Relaxed structures from a DFT study of these cases:
- the reaction Ru(dmbd)(CO)3 → Ru(dmbd)(CO)2* + CO (Ru(dmbd)(CO)3 = tricarbonyl(2,3-dimethylbutadiene)ruthenium) on amorphous HfO2 with 6.7 OH per nm²
- the reaction O-H* + Ru(dmbd)(CO)3 → O-Ru(CO)3(dmbd·H)* (Ru(dmbd)(CO)3 = tricarbonyl(2,3-dimethylbutadiene)ruthenium) on amorphous HfO2 with 6.7 OH per nm²
- tricarbonyl(2,3-dimethylbutadiene)ruthenium adsorbed on amorphous HfO2 with 6.7 OH per nm²

They can include metastable forms and reference structures, such as a clean host or a free molecule. Learned potentials proposed many of the starting structures, and made any amorphous part.

A slab (C9H24Hf28O66Ru), relaxed in r2SCAN+rVV10 with the first 49 atoms held:
128
Lattice="11.0452 0 0 -0.3012 10.8186 0 0 0 35" pbc="T T F"
H 3.936 6.808 6
O 4.146 7.474 6.655
H 0.503 1.544 7.021
H 2.618 3.776 7.006
O 1.034 0.885 7.479
O 1.971 3.436 7.627
H 6.892 8.544 7.691
O 1.544 9.102 7.87
O 9.528 8.735 8.066
Hf 3.057 7.979 8.209
H 4.377 10.627 8.22
O 2.018 6.307 8.3
O 4.565 9.685 8.312
O 6.901 8.256 8.61
Hf -0.088 9.996 8.558
O 10.165 4.413 8.75
Hf 2.333 1.742 8.914
O 4.261 1.958 8.916
Hf 1.026 4.792 8.981
H 6.879 6.044 8.958
O 9.872 0.572 9.287
O 6.962 5.309 9.578
O 7.57 2.533 9.751
Hf 8.725 8.243 9.782
O 1.72 0.124 9.932
Hf 5.617 9.168 10.042
O 1.548 3.061 10.13
Hf 8.717 4.309 10.109
O 3.958 7.954 10.117
Hf 5.618 2.347 10.356
O 9.403 6.454 10.39
O 10.53 9.066 10.431
O 5.564 0.263 10.567
Hf 8.797 1.012 10.78
O 7.66 9.826 10.836
O 0.983 5.385 10.872
O 5.046 4.194 10.951
O 6.887 7.56 10.973
O 9.74 2.813 11.216
Hf 6.206 5.764 11.69
O 1.466 8.172 11.661
Hf 0.732 10.249 11.7
Hf -0.152 6.857 11.828
Hf 0.517 3.438 11.92
O 7.726 4.499 11.956
O 4.279 2.08 12.061
O 6.846 1.814 12.203
Hf 3.387 7.977 12.179
O 5.192 9.052 12.168
O 9.969 0.161 12.25
O 0.99 1.479 12.339
O 4.175 6.114 12.331
O 2.798 10.176 12.548
Hf 5.154 0.299 12.633
O 10.294 5.041 12.593
Hf 7.383 8.698 12.749
Hf 4.029 4.001 12.773
O 9.406 8.093 12.796
O 2.089 3.883 13.157
O 6.736 6.885 13.47
O 6.688 10.459 13.499
Hf 7.485 3.126 13.605
O 5.779 4.246 13.608
O 0.452 9.903 13.729
O 0.389 6.871 13.921
Hf 10.787 1.062 13.976
O 8.858 1.716 14.236
O -0.071 3.155 14.209
O 3.017 8.114 14.243
O 4.425 0.16 14.526
Hf 10.223 5.149 14.579
O 8.285 4.688 14.811
Hf 10.156 8.592 14.76
O 7.942 8.764 14.843
Hf 2.249 10.083 14.759
H 5.811 4.853 14.928
O 3.205 5.211 15.013
O 1.56 1.226 15.083
O 6.577 1.876 15.109
Hf 7.915 0.133 15.151
Hf 1.862 3.324 15.152
O 3.9 2.859 15.264
Hf 7.416 6.697 15.382
Hf 1.931 6.803 15.372
O 9.634 10.522 15.378
O 9.458 6.832 15.624
O 0.744 5.047 15.821
O 5.893 5.295 15.848
O 0.993 8.623 15.864
Hf 4.928 1.333 16.08
H 10.383 1.761 16.742
O 3.12 10.678 16.706
O 6.225 10.694 16.702
Hf 4.19 4.679 16.8
H 8.829 2.715 16.864
O 6.601 7.643 16.943
H 6.122 9.764 16.982
O 2.355 3.607 17.23
O 2.953 6.463 17.17
C 9.712 2.332 17.371
H 6.027 7.134 17.535
H 2.538 10.715 17.47
O 5.013 2.81 17.595
H 1.67 4.2 17.563
H 0.797 1.004 17.741
H 3.16 6.925 17.986
H 10.248 5.26 18.137
O 9.055 9.19 18.128
H 8.647 4.564 18.336
C 10.247 3.149 18.425
H 5.426 2.765 18.461
O 4.893 5.531 18.499
C 9.078 10.251 18.552
C 9.677 4.509 18.695
C 0.677 1.251 18.792
H 5.582 5.15 19.047
C 0.271 2.574 19.177
Ru 9.578 1.204 19.273
H 1.382 0.76 19.456
C 7.785 1.717 19.617
H 9.695 4.784 19.749
O 6.711 2.076 19.834
H 1.775 3.855 19.964
C 0.923 3.273 20.331
H 0.251 3.947 20.859
H 1.317 2.547 21.043
C 9.875 0.706 21.091
O 10.092 0.427 22.181

A slab (C9H24Hf28O66Ru), relaxed in r2SCAN+rVV10 with the first 49 atoms held:
128
Lattice="11.0452 0 0 -0.3012 10.8186 0 0 0 35" pbc="T T F"
H 3.936 6.808 6
O 4.146 7.474 6.655
H 0.503 1.544 7.021
H 2.618 3.776 7.006
O 1.034 0.885 7.479
O 1.971 3.436 7.627
H 6.892 8.544 7.691
O 1.544 9.102 7.87
O 9.528 8.735 8.066
Hf 3.057 7.979 8.209
H 4.377 10.627 8.22
O 2.018 6.307 8.3
O 4.565 9.685 8.312
O 6.901 8.256 8.61
Hf -0.088 9.996 8.558
O 10.165 4.413 8.75
Hf 2.333 1.742 8.914
O 4.261 1.958 8.916
Hf 1.026 4.792 8.981
H 6.879 6.044 8.958
O 9.872 0.572 9.287
O 6.962 5.309 9.578
O 7.57 2.533 9.751
Hf 8.725 8.243 9.782
O 1.72 0.124 9.932
Hf 5.617 9.168 10.042
O 1.548 3.061 10.13
Hf 8.717 4.309 10.109
O 3.958 7.954 10.117
Hf 5.618 2.347 10.356
O 9.403 6.454 10.39
O 10.53 9.066 10.431
O 5.564 0.263 10.567
Hf 8.797 1.012 10.78
O 7.66 9.826 10.836
O 0.983 5.385 10.872
O 5.046 4.194 10.951
O 6.887 7.56 10.973
O 9.74 2.813 11.216
Hf 6.206 5.764 11.69
O 1.466 8.172 11.661
Hf 0.732 10.249 11.7
Hf -0.152 6.857 11.828
Hf 0.517 3.438 11.92
O 7.726 4.499 11.956
O 4.279 2.08 12.061
O 6.846 1.814 12.203
Hf 3.387 7.977 12.179
O 5.192 9.052 12.168
O 9.985 0.153 12.238
O 0.993 1.482 12.342
O 4.174 6.113 12.327
Hf 5.165 0.302 12.638
O 10.297 5.036 12.595
O 2.801 10.171 12.553
Hf 4.025 4.007 12.76
O 9.403 8.09 12.793
Hf 7.379 8.701 12.756
O 2.088 3.869 13.162
O 6.734 6.885 13.474
O 6.686 10.457 13.517
Hf 7.479 3.125 13.608
O 5.766 4.243 13.612
O 0.456 9.899 13.727
O 0.39 6.869 13.918
Hf 10.793 1.058 13.976
O 8.856 1.703 14.178
O -0.077 3.148 14.235
O 3.02 8.105 14.244
O 4.418 0.181 14.526
Hf 10.222 5.148 14.579
Hf 10.158 8.588 14.75
O 8.281 4.686 14.817
O 7.945 8.762 14.849
Hf 2.252 10.082 14.754
H 5.792 4.864 14.937
O 3.198 5.192 15.017
O 1.57 1.222 15.08
O 6.568 1.875 15.103
Hf 7.934 0.153 15.166
Hf 1.861 3.322 15.158
O 3.897 2.856 15.34
Hf 7.42 6.692 15.385
Hf 1.928 6.799 15.376
O 9.645 10.515 15.377
O 9.459 6.83 15.62
O 0.742 5.043 15.817
O 5.878 5.304 15.857
O 0.992 8.617 15.863
Hf 4.941 1.314 16.097
O 3.132 10.647 16.705
O 6.221 10.671 16.697
Hf 4.183 4.657 16.806
O 8.838 1.771 16.988
O 6.646 7.633 16.975
H 6.118 9.735 16.957
O 2.957 6.451 17.164
O 2.318 3.598 17.253
H 2.555 10.631 17.473
O 5.025 2.784 17.643
H 1.645 4.21 17.578
H 6.06 7.127 17.557
C 9.227 2.406 17.865
H 3.148 6.885 17.998
H 0.368 0.239 18.348
H 1.611 1.497 18.435
H 5.488 2.825 18.482
O 4.851 5.494 18.524
O 10.663 5.968 18.636
C 10.293 4.924 18.918
C 0.987 0.827 19.028
H 5.494 5.109 19.121
H 2.392 3.086 19.518
Ru 9.729 3.177 19.521
H 1.636 0.127 19.569
H 9.456 0.313 19.746
C 0.138 1.57 20.018
C 7.946 3.582 20.022
C 9.844 1.139 20.332
O 6.845 3.764 20.306
C 1.935 3.352 20.469
H 1.909 4.44 20.549
C 0.571 2.766 20.662
H 2.583 2.99 21.274
H 9.505 1.146 21.361
C 10.651 3.418 21.507
H 10.921 4.406 21.864
H 10.067 2.84 22.213

A slab (C9H24Hf28O66Ru), relaxed in r2SCAN+rVV10 with the first 49 atoms held:
128
Lattice="11.0452 0 0 -0.3012 10.8186 0 0 0 35" pbc="T T F"
H 3.936 6.808 6
O 4.146 7.474 6.655
H 0.503 1.544 7.021
H 2.618 3.776 7.006
O 1.034 0.885 7.479
O 1.971 3.436 7.627
H 6.892 8.544 7.691
O 1.544 9.102 7.87
O 9.528 8.735 8.066
Hf 3.057 7.979 8.209
H 4.377 10.627 8.22
O 2.018 6.307 8.3
O 4.565 9.685 8.312
O 6.901 8.256 8.61
Hf -0.088 9.996 8.558
O 10.165 4.413 8.75
Hf 2.333 1.742 8.914
O 4.261 1.958 8.916
Hf 1.026 4.792 8.981
H 6.879 6.044 8.958
O 9.872 0.572 9.287
O 6.962 5.309 9.578
O 7.57 2.533 9.751
Hf 8.725 8.243 9.782
O 1.72 0.124 9.932
Hf 5.617 9.168 10.042
O 1.548 3.061 10.13
Hf 8.717 4.309 10.109
O 3.958 7.954 10.117
Hf 5.618 2.347 10.356
O 9.403 6.454 10.39
O 10.53 9.066 10.431
O 5.564 0.263 10.567
Hf 8.797 1.012 10.78
O 7.66 9.826 10.836
O 0.983 5.385 10.872
O 5.046 4.194 10.951
O 6.887 7.56 10.973
O 9.74 2.813 11.216
Hf 6.206 5.764 11.69
O 1.466 8.172 11.661
Hf 0.732 10.249 11.7
Hf -0.152 6.857 11.828
Hf 0.517 3.438 11.92
O 7.726 4.499 11.956
O 4.279 2.08 12.061
O 6.846 1.814 12.203
Hf 3.387 7.977 12.179
O 5.192 9.052 12.168
O 9.973 0.162 12.248
O 0.993 1.482 12.34
O 4.178 6.116 12.334
O 2.798 10.181 12.549
Hf 5.151 0.297 12.632
O 10.291 5.042 12.594
Hf 7.38 8.695 12.749
Hf 4.036 3.992 12.789
O 9.404 8.097 12.792
O 2.087 3.911 13.152
O 6.744 6.884 13.473
O 6.69 10.461 13.494
Hf 7.49 3.134 13.596
O 5.793 4.266 13.607
O 0.454 9.906 13.727
O 0.388 6.876 13.919
Hf 10.787 1.062 13.976
O 8.858 1.719 14.228
O -0.071 3.153 14.202
O 3.01 8.117 14.244
O 4.442 0.138 14.531
Hf 10.232 5.154 14.578
Hf 10.156 8.597 14.747
O 8.296 4.683 14.832
O 7.937 8.763 14.845
Hf 2.25 10.088 14.763
H 5.814 4.868 14.928
O 3.215 5.233 15.026
Hf 7.909 0.145 15.142
O 1.559 1.227 15.076
O 6.576 1.887 15.098
Hf 1.862 3.326 15.135
O 3.897 2.859 15.164
Hf 7.431 6.7 15.388
Hf 1.92 6.81 15.378
O 9.625 10.518 15.373
O 9.469 6.838 15.62
O 0.759 5.032 15.805
O 5.895 5.311 15.85
O 0.989 8.635 15.862
Hf 4.91 1.373 16.052
H 9.384 2.891 16.669
O 3.111 10.729 16.709
O 6.228 10.736 16.712
Hf 4.187 4.728 16.804
H 10.819 1.78 16.905
O 6.681 7.629 16.991
H 6.1 9.812 16.994
O 2.423 3.528 17.204
O 2.94 6.487 17.171
C 9.935 2.239 17.339
H 2.523 10.808 17.466
O 5.091 2.87 17.558
H 6.104 7.126 17.587
H 7.954 3.826 17.69
H 1.723 3.993 17.68
H 5.919 2.974 18.043
H 3.085 6.926 18.013
H 8.569 10.135 18.129
H 10.27 10.584 18.094
C 9.227 1.423 18.294
O 4.887 5.6 18.491
O -0.1 6.056 18.634
C 9.313 10.815 18.56
C 7.983 3.476 18.718
C 10.658 4.973 18.862
C 8.191 2.079 19.022
H 5.48 5.156 19.098
Ru 10.077 3.197 19.321
H 7.334 4.019 19.399
H 6.552 0.85 19.581
H 9.369 10.59 19.625
C 0.703 2.335 19.675
O 1.67 1.745 19.845
C 7.38 1.376 20.067
H 7.956 0.637 20.622
H 6.953 2.089 20.773
C 9.751 3.558 21.168
O 9.514 3.755 22.272

A slab (C9H24Hf28O66Ru), relaxed in r2SCAN+rVV10 with the first 49 atoms held:
128
Lattice="11.0452 0 0 -0.3012 10.8186 0 0 0 35" pbc="T T F"
H 3.936 6.808 6
O 4.146 7.474 6.655
H 0.503 1.544 7.021
H 2.618 3.776 7.006
O 1.034 0.885 7.479
O 1.971 3.436 7.627
H 6.892 8.544 7.691
O 1.544 9.102 7.87
O 9.528 8.735 8.066
Hf 3.057 7.979 8.209
H 4.377 10.627 8.22
O 2.018 6.307 8.3
O 4.565 9.685 8.312
O 6.901 8.256 8.61
Hf -0.088 9.996 8.558
O 10.165 4.413 8.75
Hf 2.333 1.742 8.914
O 4.261 1.958 8.916
Hf 1.026 4.792 8.981
H 6.879 6.044 8.958
O 9.872 0.572 9.287
O 6.962 5.309 9.578
O 7.57 2.533 9.751
Hf 8.725 8.243 9.782
O 1.72 0.124 9.932
Hf 5.617 9.168 10.042
O 1.548 3.061 10.13
Hf 8.717 4.309 10.109
O 3.958 7.954 10.117
Hf 5.618 2.347 10.356
O 9.403 6.454 10.39
O 10.53 9.066 10.431
O 5.564 0.263 10.567
Hf 8.797 1.012 10.78
O 7.66 9.826 10.836
O 0.983 5.385 10.872
O 5.046 4.194 10.951
O 6.887 7.56 10.973
O 9.74 2.813 11.216
Hf 6.206 5.764 11.69
O 1.466 8.172 11.661
Hf 0.732 10.249 11.7
Hf -0.152 6.857 11.828
Hf 0.517 3.438 11.92
O 7.726 4.499 11.956
O 4.279 2.08 12.061
O 6.846 1.814 12.203
Hf 3.387 7.977 12.179
O 5.192 9.052 12.168
O 9.975 0.166 12.248
O 0.998 1.486 12.342
O 4.181 6.119 12.341
Hf 5.153 0.297 12.63
O 10.288 5.045 12.595
O 2.795 10.185 12.551
Hf 7.381 8.696 12.749
Hf 4.043 3.975 12.809
O 9.406 8.101 12.793
O 2.083 3.955 13.147
O 6.75 6.888 13.475
O 6.694 10.464 13.491
Hf 7.495 3.143 13.589
O 5.808 4.29 13.607
O 0.452 9.91 13.728
O 0.387 6.88 13.921
Hf 10.785 1.063 13.976
O 8.858 1.725 14.235
O -0.067 3.155 14.192
O 3.005 8.12 14.245
O 4.457 0.106 14.533
Hf 10.237 5.157 14.579
Hf 10.152 8.604 14.748
O 8.302 4.685 14.838
O 7.937 8.768 14.847
Hf 2.25 10.089 14.762
H 5.818 4.875 14.936
O 3.89 2.841 15.014
Hf 7.902 0.152 15.143
O 1.553 1.231 15.076
O 6.569 1.9 15.081
Hf 1.866 3.326 15.112
O 3.226 5.255 15.055
Hf 7.437 6.706 15.391
Hf 1.912 6.819 15.377
O 9.619 10.524 15.377
O 9.475 6.842 15.622
O 0.767 5.025 15.803
O 5.9 5.319 15.86
O 0.988 8.644 15.864
Hf 4.885 1.409 16.007
H 9.503 2.884 16.621
O 3.101 10.771 16.704
O 6.214 10.779 16.709
Hf 4.187 4.795 16.828
H 10.904 1.749 16.928
O 6.701 7.632 17
H 6.071 9.864 17.007
O 2.492 3.488 17.17
O 2.92 6.525 17.187
C 10.021 2.242 17.326
H 2.8 0.066 17.446
O 5.118 2.928 17.502
H 8.071 3.877 17.559
H 6.13 7.14 17.61
H 1.78 3.869 17.701
H 6.018 3.048 17.836
H 3.034 6.976 18.027
H 8.552 10.188 18.167
H 10.265 10.589 18.157
C 9.264 1.469 18.279
O 4.876 5.662 18.518
C 9.605 0.041 18.595
C 8.051 3.559 18.598
O -0.037 6.112 18.598
C 10.721 5.026 18.814
C 8.219 2.169 18.952
H 5.439 5.182 19.127
H 7.39 4.139 19.235
Ru 10.119 3.257 19.28
H 6.535 0.997 19.495
C 0.722 2.384 19.697
H 9.332 10.665 19.667
O 1.685 1.794 19.894
C 7.36 1.518 19.992
H 7.902 0.783 20.587
H 6.928 2.262 20.661
C 9.748 3.658 21.112
O 9.496 3.871 22.208

A slab (C9H24Hf28O66Ru), relaxed in r2SCAN+rVV10 with the first 49 atoms held:
128
Lattice="11.0452 0 0 -0.3012 10.8186 0 0 0 35" pbc="T T F"
H 3.936 6.808 6
O 4.146 7.474 6.655
H 0.503 1.544 7.021
H 2.618 3.776 7.006
O 1.034 0.885 7.479
O 1.971 3.436 7.627
H 6.892 8.544 7.691
O 1.544 9.102 7.87
O 9.528 8.735 8.066
Hf 3.057 7.979 8.209
H 4.377 10.627 8.22
O 2.018 6.307 8.3
O 4.565 9.685 8.312
O 6.901 8.256 8.61
Hf -0.088 9.996 8.558
O 10.165 4.413 8.75
Hf 2.333 1.742 8.914
O 4.261 1.958 8.916
Hf 1.026 4.792 8.981
H 6.879 6.044 8.958
O 9.872 0.572 9.287
O 6.962 5.309 9.578
O 7.57 2.533 9.751
Hf 8.725 8.243 9.782
O 1.72 0.124 9.932
Hf 5.617 9.168 10.042
O 1.548 3.061 10.13
Hf 8.717 4.309 10.109
O 3.958 7.954 10.117
Hf 5.618 2.347 10.356
O 9.403 6.454 10.39
O 10.53 9.066 10.431
O 5.564 0.263 10.567
Hf 8.797 1.012 10.78
O 7.66 9.826 10.836
O 0.983 5.385 10.872
O 5.046 4.194 10.951
O 6.887 7.56 10.973
O 9.74 2.813 11.216
Hf 6.206 5.764 11.69
O 1.466 8.172 11.661
Hf 0.732 10.249 11.7
Hf -0.152 6.857 11.828
Hf 0.517 3.438 11.92
O 7.726 4.499 11.956
O 4.279 2.08 12.061
O 6.846 1.814 12.203
Hf 3.387 7.977 12.179
O 5.192 9.052 12.168
O 9.959 0.164 12.261
O 0.982 1.479 12.342
O 4.171 6.112 12.329
O 2.797 10.178 12.548
Hf 5.149 0.299 12.634
O 10.301 5.037 12.594
Hf 7.381 8.699 12.746
Hf 4.026 4.004 12.77
O 9.405 8.089 12.791
O 2.086 3.876 13.163
O 6.724 6.891 13.466
O 6.686 10.461 13.495
Hf 7.482 3.125 13.607
O 5.774 4.24 13.607
O 0.452 9.904 13.729
O 0.39 6.872 13.92
Hf 10.79 1.063 13.99
O -0.072 3.155 14.236
O 3.019 8.113 14.242
O 8.861 1.724 14.263
O 4.426 0.163 14.531
Hf 10.227 5.15 14.578
O 8.277 4.715 14.763
Hf 10.159 8.59 14.752
O 7.945 8.763 14.833
Hf 2.249 10.084 14.762
H 5.806 4.851 14.927
O 3.212 5.204 15.019
Hf 7.913 0.129 15.146
O 1.566 1.227 15.082
O 6.574 1.874 15.115
Hf 1.866 3.33 15.165
O 3.904 2.858 15.287
Hf 7.416 6.694 15.372
Hf 1.936 6.8 15.378
O 9.632 10.515 15.392
O 9.46 6.836 15.628
O 0.754 5.055 15.817
O 5.896 5.289 15.848
O 0.995 8.619 15.863
Hf 4.929 1.33 16.091
O 3.12 10.671 16.709
O 6.232 10.685 16.7
Hf 4.196 4.674 16.811
O 6.631 7.644 16.943
H 6.136 9.756 16.987
O 2.355 3.591 17.247
O 2.957 6.454 17.178
H 9.885 1.233 17.338
H 7.949 3.884 17.293
H 9.358 5.04 17.387
H 2.537 10.684 17.472
O 5.037 2.8 17.616
H 1.683 4.162 17.643
H 6.066 7.143 17.552
H 8.219 1.601 17.836
C 8.869 4.163 17.795
H 3.169 6.921 17.99
C 9.268 1.666 18.135
C 9.653 3.098 18.352
H -0.136 5.552 18.448
H 5.315 2.779 18.537
O 4.934 5.537 18.483
H 9.404 1.042 19.018
H 5.687 5.194 18.969
H 1.393 2.177 19.173
C 10.764 3.481 19.165
C -0.064 4.897 19.31
C 0.596 2.483 19.858
Ru 8.934 4.413 19.989
H 0.682 5.197 20.038
C 8.303 6.231 20.022
O 7.961 7.321 20.023
H 0.056 1.593 20.178
O 6.342 2.852 20.337
C 7.319 3.459 20.251
H 1.072 2.933 20.729
C 9.462 4.262 21.823
O 9.814 4.161 22.907

A slab (C9H24Hf28O66Ru), relaxed in r2SCAN+rVV10 with the first 49 atoms held:
128
Lattice="11.0452 0 0 -0.3012 10.8186 0 0 0 35" pbc="T T F"
H 3.936 6.808 6
O 4.146 7.474 6.655
H 0.503 1.544 7.021
H 2.618 3.776 7.006
O 1.034 0.885 7.479
O 1.971 3.436 7.627
H 6.892 8.544 7.691
O 1.544 9.102 7.87
O 9.528 8.735 8.066
Hf 3.057 7.979 8.209
H 4.377 10.627 8.22
O 2.018 6.307 8.3
O 4.565 9.685 8.312
O 6.901 8.256 8.61
Hf -0.088 9.996 8.558
O 10.165 4.413 8.75
Hf 2.333 1.742 8.914
O 4.261 1.958 8.916
Hf 1.026 4.792 8.981
H 6.879 6.044 8.958
O 9.872 0.572 9.287
O 6.962 5.309 9.578
O 7.57 2.533 9.751
Hf 8.725 8.243 9.782
O 1.72 0.124 9.932
Hf 5.617 9.168 10.042
O 1.548 3.061 10.13
Hf 8.717 4.309 10.109
O 3.958 7.954 10.117
Hf 5.618 2.347 10.356
O 9.403 6.454 10.39
O 10.53 9.066 10.431
O 5.564 0.263 10.567
Hf 8.797 1.012 10.78
O 7.66 9.826 10.836
O 0.983 5.385 10.872
O 5.046 4.194 10.951
O 6.887 7.56 10.973
O 9.74 2.813 11.216
Hf 6.206 5.764 11.69
O 1.466 8.172 11.661
Hf 0.732 10.249 11.7
Hf -0.152 6.857 11.828
Hf 0.517 3.438 11.92
O 7.726 4.499 11.956
O 4.279 2.08 12.061
O 6.846 1.814 12.203
Hf 3.387 7.977 12.179
O 5.192 9.052 12.168
O 9.984 0.153 12.239
O 0.992 1.482 12.343
O 4.173 6.113 12.327
Hf 5.165 0.302 12.638
O 10.298 5.036 12.595
O 2.801 10.171 12.552
Hf 4.024 4.007 12.759
O 9.403 8.09 12.793
Hf 7.379 8.701 12.756
O 2.088 3.868 13.163
O 6.734 6.885 13.473
O 6.686 10.457 13.517
Hf 7.478 3.124 13.609
O 5.765 4.241 13.613
O 0.456 9.899 13.727
O 0.39 6.869 13.918
Hf 10.793 1.058 13.977
O 8.856 1.703 14.178
O -0.077 3.149 14.238
O 3.019 8.105 14.244
O 4.416 0.182 14.525
Hf 10.223 5.148 14.58
Hf 10.158 8.587 14.749
O 8.282 4.687 14.816
O 7.945 8.762 14.848
Hf 2.251 10.082 14.754
H 5.791 4.864 14.936
O 3.197 5.189 15.017
O 1.57 1.222 15.081
O 6.566 1.873 15.102
Hf 7.934 0.151 15.167
Hf 1.861 3.324 15.16
O 3.896 2.855 15.347
Hf 7.42 6.691 15.384
Hf 1.93 6.799 15.377
O 9.645 10.514 15.379
O 9.459 6.83 15.62
O 0.742 5.046 15.82
O 5.877 5.303 15.857
O 0.992 8.616 15.864
Hf 4.941 1.311 16.098
O 3.134 10.641 16.705
O 6.218 10.665 16.695
Hf 4.185 4.653 16.808
O 8.808 1.748 16.98
O 6.649 7.632 16.975
H 6.116 9.729 16.953
O 2.966 6.453 17.162
O 2.315 3.603 17.258
H 2.559 10.622 17.474
O 5.024 2.778 17.646
H 1.646 4.221 17.578
H 6.073 7.122 17.563
C 9.188 2.363 17.875
H 3.158 6.89 17.995
H 0.304 0.182 18.262
H 1.551 1.433 18.385
H 5.471 2.815 18.494
O 4.858 5.487 18.526
O 10.657 5.877 18.703
C 0.929 0.744 18.959
C 10.272 4.838 18.981
H 5.498 5.097 19.123
H 1.579 0.022 19.468
H 2.33 3.005 19.496
Ru 9.691 3.085 19.549
H 9.402 0.214 19.68
C 0.091 1.454 19.982
C 7.909 3.491 20.062
C 9.798 1.019 20.29
O 6.809 3.676 20.345
C 1.899 3.214 20.473
H 1.881 4.295 20.621
C 0.535 2.626 20.663
H 2.564 2.799 21.237
H 9.462 0.996 21.32
C 10.626 3.253 21.538
H 10.904 4.226 21.927
H 10.04 2.655 22.224

A slab (H14Hf28O63), relaxed in r2SCAN+rVV10 with the first 49 atoms held:
105
Lattice="11.0452 0 0 -0.3012 10.8186 0 0 0 35" pbc="T T F"
H 3.936 6.808 6
O 4.146 7.474 6.655
H 0.503 1.544 7.021
H 2.618 3.776 7.006
O 1.034 0.885 7.479
O 1.971 3.436 7.627
H 6.892 8.544 7.691
O 1.544 9.102 7.87
O 9.528 8.735 8.066
Hf 3.057 7.979 8.209
H 4.377 10.627 8.22
O 2.018 6.307 8.3
O 4.565 9.685 8.312
O 6.901 8.256 8.61
Hf -0.088 9.996 8.558
O 10.165 4.413 8.75
Hf 2.333 1.742 8.914
O 4.261 1.958 8.916
Hf 1.026 4.792 8.981
H 6.879 6.044 8.958
O 9.872 0.572 9.287
O 6.962 5.309 9.578
O 7.57 2.533 9.751
Hf 8.725 8.243 9.782
O 1.72 0.124 9.932
Hf 5.617 9.168 10.042
O 1.548 3.061 10.13
Hf 8.717 4.309 10.109
O 3.958 7.954 10.117
Hf 5.618 2.347 10.356
O 9.403 6.454 10.39
O 10.53 9.066 10.431
O 5.564 0.263 10.567
Hf 8.797 1.012 10.78
O 7.66 9.826 10.836
O 0.983 5.385 10.872
O 5.046 4.194 10.951
O 6.887 7.56 10.973
O 9.74 2.813 11.216
Hf 6.206 5.764 11.69
O 1.466 8.172 11.661
Hf 0.732 10.249 11.7
Hf -0.152 6.857 11.828
Hf 0.517 3.438 11.92
O 7.726 4.499 11.956
O 4.279 2.08 12.061
O 6.846 1.814 12.203
Hf 3.387 7.977 12.179
O 5.192 9.052 12.168
O 9.974 0.179 12.257
O 1.004 1.495 12.357
O 4.181 6.125 12.352
Hf 5.16 0.298 12.627
O 10.289 5.046 12.599
O 2.787 10.188 12.556
Hf 7.381 8.699 12.745
Hf 4.043 3.949 12.824
O 9.406 8.108 12.791
O 2.072 4.012 13.153
O 6.749 6.897 13.476
O 6.701 10.471 13.48
Hf 7.496 3.157 13.586
O 5.813 4.312 13.608
O 0.448 9.919 13.734
O 0.38 6.892 13.923
Hf 10.787 1.073 13.997
O -0.058 3.164 14.208
O 2.997 8.111 14.244
O 8.859 1.742 14.271
O 4.473 0.055 14.533
Hf 10.236 5.165 14.585
Hf 10.142 8.614 14.748
O 3.872 2.78 14.817
O 8.295 4.707 14.825
O 7.94 8.778 14.84
Hf 2.248 10.078 14.757
O 6.548 1.916 15.047
H 5.802 4.871 14.968
Hf 7.898 0.151 15.14
O 1.546 1.247 15.105
Hf 1.872 3.342 15.109
O 3.223 5.23 15.153
Hf 7.436 6.708 15.386
Hf 1.901 6.825 15.387
O 9.615 10.536 15.396
O 9.472 6.855 15.624
O 0.771 5.046 15.804
Hf 4.856 1.44 15.929
O 5.895 5.319 15.888
O 0.992 8.647 15.869
O 6.506 0.02 16.695
O 3.094 10.792 16.697
Hf 4.195 4.892 16.915
O 6.693 7.651 16.979
H 6.063 9.94 17.037
O 2.569 3.504 17.161
O 2.949 6.634 17.202
H 2.48 10.814 17.435
O 5.104 2.968 17.465
H 6.137 7.18 17.617
H 6.03 3.051 17.719
H 2.595 2.814 17.827
H 3.049 7.139 18.011
O 4.921 5.753 18.587
H 5.537 5.332 19.189
